Relaxed structures: amorphous La32Zr29Al27Hf12 oxide

A learned potential made each cell by melting and quenching, and DFT then relaxed it at 0 K.

A cell of the glass, with its volume free (Al10Hf4La12O63Zr11), relaxed in r2SCAN+rVV10:
100
Lattice="11.0922 0 0 0 11.0922 0 0 0 11.0922" pbc="T T T"
O 4.723 0.507 0.243
O 1.659 2.805 0.154
O 1.517 5.863 0.322
Al 6.449 0.026 0.355
O 8.113 4.234 0.379
Zr 2.962 4.502 0.497
Zr 5.2 7.75 0.454
La 2.745 10.223 0.46
O 9.644 6.713 0.831
O 9.686 1.501 0.911
O 4.765 3.224 0.943
Hf 10.294 10.639 0.882
O 4.415 5.964 1.01
O 0.685 9.26 1.372
Al 9.028 5.243 1.517
O 6.966 7.295 1.666
O 4.463 9.102 1.893
O 8.947 9.403 1.878
O 6.639 0.679 1.997
Zr 4.766 1.572 2.15
La 0.669 2.404 2.283
O 2.858 0.855 2.353
O 10.291 4.388 2.419
O 2.373 4.332 2.514
La 5.978 4.831 2.526
La 0.869 6.277 2.549
O 10.92 0.193 2.758
O 8.254 5.632 3.118
Zr 8.297 7.853 3.145
Zr 0.3 9.408 3.393
Al 5.169 9.563 3.405
O 10.325 7.673 3.493
O 1.911 8.085 3.595
La 8.305 0.809 3.746
O 4.67 2.88 3.734
O 4.695 0.126 3.926
O 7.536 3.219 3.859
Al 9.202 3.923 3.915
O 6.782 9.057 3.853
O 10.064 2.328 3.969
Al 2.973 0.769 4.258
O 1.974 2.294 4.403
Hf 3.109 4.147 4.469
O 4.845 5.427 4.451
O 1.847 10.439 4.55
Al 2.656 8.878 4.939
O 4.386 8.967 4.936
O 10.016 9.989 4.897
O 1.709 5.535 5.014
O 8.408 7.564 5.404
O 6.806 0.915 5.502
O 9.661 4.498 5.517
La 0.235 1.096 5.678
La 6.175 3.279 5.939
La 6.015 7.439 5.94
Al 9.678 8.674 6.026
O 3.338 0.761 6.071
Zr 5.258 10.882 6.145
Al 9.105 6.003 6.249
Al 1.206 6.608 6.307
O 3.692 3.731 6.353
O 10.631 7.176 6.363
O 2.114 8.134 6.395
O 9.226 1.709 6.462
O 7.323 5.538 6.558
O 6.484 9.538 6.921
O 0.663 2.723 7.542
O 9.549 9.654 7.476
Zr 9.832 3.33 7.557
Al 2.79 0.299 7.674
O 5.572 1.122 7.704
O 1.057 11.07 7.699
O 4.434 6.843 7.752
O 3.699 9.898 7.808
La 7.891 0.355 7.912
Hf 3.659 4.962 7.876
O 9.6 5.327 7.886
O 1.835 6.083 7.918
O 5.505 4.191 8.217
Hf 2.977 8.152 8.377
O 8.031 3.039 8.593
Zr 10.893 10.017 8.906
La 7.394 5.422 8.953
O 9.999 1.164 9.12
O 2.852 1.33 9.076
O 1.072 8.493 9.163
O 9.04 7.317 9.391
Zr 0.894 1.998 9.52
La 4.951 2.27 9.618
O 3.257 4.151 9.606
La 11.046 6.21 9.656
O 10.493 3.598 9.761
O 6.556 7.066 10.23
O 7.227 1.137 10.309
O 3.679 8.379 10.295
O 9.398 9.807 10.352
Zr 8.824 2.513 10.506
O 0.726 0.081 10.584
Zr 8.249 8.126 10.999
O 6.621 9.459 11.075

A cell of the glass, with its volume free (Al10Hf5La12O65Zr11), relaxed in r2SCAN+rVV10:
103
Lattice="11.2952 0 0 0 11.2952 0 0 0 11.2952" pbc="T T T"
O 2.148 2.233 0.267
O 9.156 4.144 0.335
O 0.751 8.828 0.258
O 2.005 4.817 0.371
O 4.57 6.089 0.441
O 5.986 8.488 0.358
O 10.148 10.789 0.687
Zr 1.057 6.787 0.824
O 5.081 0.456 0.913
O 7.729 1.783 0.927
Zr 7.063 3.721 0.912
Hf 9.144 6.175 0.914
La 8.039 9.409 1.09
O 4.96 3.246 1.342
O 7.202 5.871 1.306
O 2.173 11.012 1.255
La 0.204 3.405 1.454
Zr 3.447 1.347 1.56
Zr 3.522 4.696 1.729
Hf 0.491 10.16 1.832
O 10.907 5.703 1.891
Hf 5.55 7.283 1.864
O 2.416 6.429 2.212
O 9.125 7.673 2.232
O 3.913 8.41 2.241
O 0.715 8.293 2.626
O 2.666 3.182 2.92
O 7.25 3.638 2.917
O 7.758 10.508 3.025
O 4.904 5.643 3.178
La 6.583 1.278 3.291
O 10.838 2.554 3.413
O 3.953 1.016 3.498
O 10.842 10.918 3.514
O 6.402 8.064 3.566
Hf 2.46 8.021 3.696
Al 6.061 4.448 3.886
O 2.2 10.188 3.975
Al 10.113 1.13 4.115
La 10.546 7.036 4.116
Al 3.547 2.563 4.487
O 5.199 3.142 4.604
O 2.033 6.296 4.71
Zr 7.316 9.541 4.729
O 8.506 1.271 4.784
O 5.822 10.871 4.886
O 6.788 5.514 5.052
Zr 5.422 7.033 5.211
O 3.854 8.502 5.166
O 9.101 8.517 5.192
Zr 3.824 10.814 5.218
O 10.129 5.101 5.282
O 0.826 8.407 5.396
Zr 0.622 10.397 5.412
O 11.042 1.116 5.685
La 0.268 3.421 5.683
O 2.676 3.726 5.735
O 3.568 1.417 5.93
Al 2.668 5.44 6.052
O 6.476 8.172 6.313
O 4.225 6.069 6.513
La 8.298 4.85 6.635
O 2.147 10.619 6.653
Al 9.271 9.101 6.813
O 7.921 10.258 6.814
O 10.661 10.109 7.043
La 9.138 0.979 7.2
La 2.702 8.152 7.327
O 4.409 10.267 7.275
O 10.026 3.268 7.479
O 6.639 3.374 7.502
O 1.696 5.859 7.517
La 4.269 2.817 7.605
O 9.356 8.046 8.165
La 6.205 9.316 8.446
Al 3.117 10.952 8.385
O 8.946 5.315 8.846
O 2.525 1.262 8.85
O 0.987 3.495 9.046
O 6.853 7.004 9.025
O 3.798 4.751 9.142
O 4.375 7.822 9.092
O 2.052 9.696 9.099
Al 6.877 3.053 9.194
Al 8.564 6.953 9.243
O 9.766 11.257 9.239
O 5.664 1.837 9.501
O 8.499 2.435 9.484
Zr 10.178 3.869 9.521
Hf 1.851 5.305 9.48
La 11.019 9.411 9.52
Zr 5.197 6.086 9.825
O 4.498 10.693 9.76
Al 1.427 2.049 9.982
O 6.481 4.386 10.267
O 2.113 7.096 10.318
O 11.184 5.529 10.412
O 7.329 10.981 10.457
Al 5.7 0.444 10.563
O 10.949 2.076 10.666
Zr 9.082 0.935 10.85
O 9.104 7.589 10.788
La 3.428 9.112 11.13

A cell of the glass, with its volume free (Al10Hf4La12O63Zr11), relaxed in r2SCAN+rVV10:
100
Lattice="11.0846 0 0 0 11.0846 0 0 0 11.0846" pbc="T T T"
La 9.777 9.992 0.146
Al 4.658 9.485 0.248
Zr 0.558 1.875 0.334
O 6.508 6.236 0.268
O 2.875 8.985 0.277
O 6.275 10.375 0.589
La 4.251 5.805 0.692
O 2.615 1.968 0.828
O 0.972 10.911 0.778
Al 1.702 7.84 0.947
O 5.19 3.809 1.13
La 7.406 4.085 1.226
O 0.227 8.58 1.57
O 8.247 8.76 1.585
O 10.763 5.585 1.663
O 4.952 8.807 1.936
Hf 9.54 7.209 2.014
O 0.174 2.123 2.247
O 2.498 6.998 2.258
O 8.058 6.022 2.535
Zr 6.708 9.811 2.515
Al 0.782 10.169 2.549
O 3.012 4.277 2.602
O 10.176 10.679 2.672
O 7.466 0.8 2.807
Zr 2.49 2.199 2.801
O 8.88 3.298 2.972
Zr 9.479 1.385 3.204
O 5.338 5.978 3.22
O 1.984 0.274 3.406
O 4.386 2.105 3.565
O 6.444 3.489 3.63
La 1.052 5.485 3.585
Al 6.934 6.522 3.753
Al 6.127 1.547 3.879
O 10.175 7.268 3.865
La 3.97 7.861 3.9
Hf 4.512 4.236 3.969
O 6.759 8.257 4.045
O 1.224 9.199 4.073
O 5.645 10.819 4.196
O 1.464 3.213 4.275
Zr 8.113 3.776 4.84
O 3.297 5.737 4.888
O 9.666 1.87 5.12
O 7.475 5.727 5.234
O 6.987 1.797 5.446
O 10.051 4.495 5.386
Zr 10.817 8.395 5.391
Zr 2.076 10.679 5.407
Hf 0.231 2.943 5.776
O 1.105 6.863 5.843
O 3.733 9.346 5.811
Al 5.011 10.626 5.809
O 9.357 9.792 5.88
O 4.603 3.677 5.991
O 3.803 0.791 6.106
O 1.008 1.082 6.191
Al 2.391 5.81 6.387
La 7.648 8.28 6.485
O 5.499 7.275 6.697
O 0.884 9.601 6.659
O 1.629 4.257 6.751
Al 4.181 2.267 6.97
O 7.629 3.784 7.038
Al 7.182 2.107 7.149
O 9.878 7.476 7.078
O 5.874 9.987 7.223
La 10.428 0.135 7.588
La 9.397 5.248 7.59
La 5.524 5.163 7.711
O 3.153 6.706 7.719
O 10.722 2.793 7.778
O 5.637 1.892 7.949
Zr 4.373 8.46 7.853
O 8.33 1.382 8.308
O 3.187 2.725 8.322
La 0.953 7.742 8.426
O 7.471 6.546 8.472
O 2.742 9.375 8.563
Zr 1.341 3.408 8.651
O 0.302 5.388 8.763
La 6.523 11.007 9.426
O 1.277 1.287 9.464
O 8.161 9.37 9.477
O 0.22 9.763 9.454
O 4.475 4.769 9.701
Al 8.641 2.378 9.839
O 5.341 8.496 9.797
Zr 2.133 10.589 10.083
O 9.208 4.056 10.159
Zr 7.44 7.502 10.188
O 4.156 11.016 10.333
La 4.543 2.523 10.448
O 7.021 2.275 10.529
O 9.727 1.295 10.75
O 0.966 3.753 10.679
Hf 10.813 5.392 10.749
O 1.28 6.777 10.718
O 9.392 6.98 10.855

A cell of the glass, with its volume free (Al10Hf5La12O63Zr10), relaxed in r2SCAN+rVV10:
100
Lattice="11.0667 0 0 0 11.0667 0 0 0 11.0667" pbc="T T T"
O 1.656 8.965 0.041
O 10.055 1.287 0.123
O 9.775 9.617 0.477
Hf 6.291 5.554 0.558
Zr 8.422 0.136 0.835
O 10.441 7.047 0.81
O 6.385 0.85 1.038
O 6.655 3.617 1.107
O 2.226 6.382 1.144
Al 0.988 7.658 1.055
O 4.373 4.804 1.248
O 8.235 5.638 1.27
La 0.783 2.432 1.423
Zr 8.509 7.877 1.383
Zr 4.923 2.74 1.463
La 3.976 8.344 1.591
O 7.594 9.642 1.89
O 6.317 7.16 2.01
O 1.104 0.401 2.405
O 2.923 3.024 2.464
O 10.503 3.906 2.507
O 8.644 1.182 2.718
O 1.171 8.36 2.696
La 8.25 3.637 2.752
O 5.354 1.982 3.237
O 9.072 7.656 3.246
Al 0.648 9.972 3.219
O 4.17 9.914 3.256
Zr 3.437 4.893 3.421
O 4.127 6.847 3.404
La 6.325 10.803 3.547
O 5.64 4.627 3.732
La 10.788 5.944 3.671
O 10.07 10.059 3.764
La 3.008 0.917 3.895
Zr 6.203 6.71 4.031
Al 9.325 0.52 4.205
O 1.886 5.748 4.242
O 6.736 8.599 4.666
O 1.568 10.164 4.7
O 7.852 5.867 4.822
O 7.746 2.771 4.988
La 2.767 8.167 5.01
Hf 8.872 8.748 4.993
Hf 5.735 3.064 5.109
O 8.087 10.754 5.174
O 3.737 3.815 5.265
O 10.185 1.473 5.361
O 5.111 1.144 5.487
O 1.866 1.861 5.563
O 10.334 7.324 5.589
O 9.954 4.421 5.763
O 5.079 7.031 5.892
Al 9.254 2.835 5.956
Al 2.593 3.098 6.512
Zr 8.951 6.004 6.624
O 10.075 9.554 6.623
La 0.782 0.155 6.739
Al 6.168 8.241 6.713
O 7.916 7.92 6.792
O 3.229 10.089 6.755
O 5.982 3.811 6.961
O 1.707 7.765 6.96
Zr 4.63 0.322 7.25
O 6.07 9.957 7.187
Al 11.041 8.109 7.279
O 2.253 4.553 7.409
O 8.861 2.327 7.636
O 3.655 2.214 7.666
La 4.51 5.451 7.673
La 8.242 10.826 7.695
O 8.07 5.079 8.121
O 10.223 6.802 8.158
O 1.08 2.166 8.305
O 5.374 7.68 8.311
O 6.201 1.356 8.617
Zr 7.079 3.345 8.699
O 0.626 9.31 8.696
O 10.252 0.295 8.823
La 2.822 8.628 8.863
Al 1.624 4.703 9.023
O 3.781 0.013 9.17
Zr 10.23 2.291 9.302
Hf 2.795 1.861 9.499
O 2.517 6.196 9.453
O 0.082 4.183 9.691
O 5.876 4.617 9.722
Al 5.835 7.88 9.972
O 8.592 3.312 10.068
La 9.418 5.687 10.075
O 7.612 10.723 10.068
Zr 5.642 0.219 10.326
O 2.673 3.837 10.275
Hf 0.192 10.369 10.388
O 1.464 0.857 10.605
O 7.353 7.246 10.556
O 5.155 9.329 10.701
O 4.675 6.771 10.804
O 4.251 1.721 10.972
Al 3.251 5.542 11.016

A cell of the glass, with its volume free (Al10Hf4La12O63Zr11), relaxed in r2SCAN+rVV10:
100
Lattice="11.1124 0 0 0 11.1124 0 0 0 11.1124" pbc="T T T"
Zr 1.687 6.629 0.093
La 10.108 1.107 0.244
O 3.07 4.619 0.308
La 1.872 10.01 0.436
O 8.765 10.17 0.356
Zr 10.408 4.414 0.474
Al 2.506 2.736 0.61
O 8.548 5.193 0.735
O 7.656 1.652 0.761
O 4.647 10.664 0.925
Zr 6.76 10.857 0.998
O 2.304 1.065 1.172
Zr 4.888 4.528 1.359
O 5.504 6.409 1.375
O 9.572 8.069 1.363
O 0.506 5.654 1.488
O 11.032 10.677 1.645
O 1.836 7.823 1.847
O 3.808 2.846 1.976
O 10.028 2.928 2.016
O 6.67 8.999 2.128
Al 9.517 9.807 2.052
La 4.293 8.309 2.239
La 7.737 6.74 2.357
Zr 3.863 0.774 2.529
Zr 11.111 7.407 2.692
O 5.967 0.728 2.839
O 2.829 10.17 2.841
O 8.31 10.919 2.796
La 7.586 2.385 3.003
O 5.927 4.388 3.206
O 9.814 6.148 3.489
O 10.236 9.11 3.534
Al 10.695 2.68 3.639
O 0.955 1.648 3.932
Hf 7.064 9.805 4.082
O 3.917 6.378 4.231
La 0.871 10.463 4.169
O 5.127 9.538 4.425
O 0.925 7.315 4.504
O 7.537 7.915 4.518
O 9.315 2.045 4.573
O 0.067 4.031 4.609
Al 4.878 4.926 4.573
O 3.753 0.925 4.744
O 4.004 3.566 5.296
Hf 10.682 5.859 5.372
O 8.536 5.395 5.513
Al 4.047 10.416 5.484
O 6.847 2.649 5.553
Zr 2.64 7.287 5.627
O 2.604 9.409 5.689
La 1.78 2.926 5.761
O 7.838 10.589 5.782
Al 8.283 7.154 5.923
O 5.955 5.243 5.958
O 1.639 5.514 6.15
Zr 5.041 2.027 6.189
Al 7.42 4.236 6.158
O 10.785 10.958 6.221
Zr 9.163 0.903 6.286
O 9.927 7.538 6.288
O 4.997 0.052 6.828
O 4.226 7.34 6.945
Al 5.677 6.47 7.184
O 7.217 7.284 7.333
O 10.5 5.078 7.443
O 2.41 1.257 7.556
O 10.833 2.406 7.642
O 1.715 7.607 7.664
O 8.01 3.91 7.776
La 0.479 9.626 7.988
O 8.341 0.951 8.104
O 5.062 2.692 8.111
Al 9.736 3.686 8.166
O 2.168 3.903 8.232
Hf 1.176 5.699 8.174
La 7.475 9.648 8.385
O 5.381 5.627 8.698
Zr 3.61 8.023 8.944
O 5.267 9.03 8.927
Hf 1.311 2.062 8.966
O 9.657 9.441 9.05
La 4.258 0.243 9.116
O 2.623 9.756 9.135
Zr 3.957 4.225 9.366
O 2.845 6.054 9.379
La 7.164 2.284 9.586
O 0.613 0.382 9.794
La 7.535 5.776 9.758
O 9.415 3.438 9.903
O 6.467 0.118 10.039
O 0.252 5.534 10.019
O 3.204 2.325 10.083
O 8.086 7.758 10.213
O 0.359 8.198 10.608
O 5.672 3.94 10.743
Al 9.594 8.622 10.665
O 0.808 2.941 11.015
O 3.351 7.944 11.006

A cell of the glass, with its volume free (Al10Hf5La12O65Zr11), relaxed in r2SCAN+rVV10:
103
Lattice="11.1749 0 0 0 11.1749 0 0 0 11.1749" pbc="T T T"
O 1.754 0.698 0.114
O 5.809 0.826 0.183
O 2.429 3.307 0.183
O 1.705 8.118 0.239
O 5.883 6.851 0.539
Hf 10.539 11.072 0.522
La 10.367 7.473 0.577
Zr 7.231 10.664 0.581
Al 6.199 2.486 0.763
O 0.336 3.626 1.202
Al 1.53 2.058 1.275
O 8.934 5.768 1.563
O 4.122 9.668 1.643
O 10.567 9.474 1.743
O 8.53 0.56 1.892
La 9.429 2.865 1.872
O 6.929 4.041 1.92
Zr 5.601 8.201 1.921
O 0.042 1.184 2.031
Zr 2.273 8.534 2.115
O 7.199 9.451 2.173
O 5.443 2.078 2.409
La 1.903 4.845 2.665
O 0.882 7.154 2.724
O 3.847 7.289 2.664
O 2.481 2.023 2.755
O 4.177 4.728 2.937
Al 5.553 3.689 3.031
Zr 7.858 5.476 3.241
La 3.995 0.275 3.272
O 1.809 10.06 3.335
O 6.384 7.117 3.609
Zr 8.092 10.813 3.72
O 0.47 3.645 3.937
O 8.89 3.886 3.955
O 6.077 10.894 4.05
La 0.779 1.211 4.293
La 10.799 8.593 4.258
Zr 4.535 6.2 4.401
O 6.201 4.475 4.494
O 8.496 9.034 4.457
O 8.947 6.507 4.571
O 10.011 11.116 4.567
Zr 10.432 4.663 5.23
O 2.861 5.241 5.185
O 3.388 7.744 5.19
O 0.346 6.471 5.45
Hf 7.43 7.74 5.541
O 7.722 0.691 5.595
O 4.069 10.876 5.79
Al 5.983 11.156 5.832
O 10.364 2.41 5.956
Al 1.851 7.258 5.956
O 5.729 6.569 6.212
O 1.148 8.897 6.225
O 6.474 9.414 6.385
O 5.532 1.666 6.504
La 7.346 3.27 6.482
Zr 9.484 0.597 6.635
O 2.343 2.44 6.59
O 9.052 4.723 6.646
O 0.38 0.534 6.946
O 0.503 4.269 7.017
Zr 2.544 4.571 7.027
Al 0.579 2.413 7.157
O 8.408 7.492 7.188
La 4.218 8.818 7.171
Zr 3.848 1.097 7.428
O 2.483 6.704 7.532
O 9.661 9.959 7.522
Al 5.752 5.764 7.824
O 4.409 4.566 7.928
Hf 0.468 9.769 7.93
O 8.656 1.724 8.191
La 9.956 6.084 8.236
O 5.009 10.76 8.342
O 7.034 4.732 8.382
O 2.289 10.914 8.493
O 5.861 7.23 8.8
O 0.436 7.945 8.804
La 7.742 8.969 8.819
O 0.752 2.293 8.926
O 2.002 4.699 9.115
O 3.727 1.994 9.235
Al 1.271 0.755 9.584
O 3.592 8.456 9.565
O 9.66 4.1 9.731
Hf 2.048 6.932 9.676
Al 8.992 2.417 9.771
O 0.09 10.62 9.818
Hf 3.781 3.898 9.983
O 8.75 7.165 10.005
Zr 0.488 3.871 10.348
Al 4.934 7.465 10.273
O 3.809 6.033 10.35
La 4.004 10.728 10.426
O 0.425 5.891 10.573
O 8.807 10.301 10.66
O 10.244 1.786 10.847
La 7.403 5.194 10.751
O 5.991 9.213 10.852
O 5.418 3.744 11.004
O 7.805 2.632 11.079
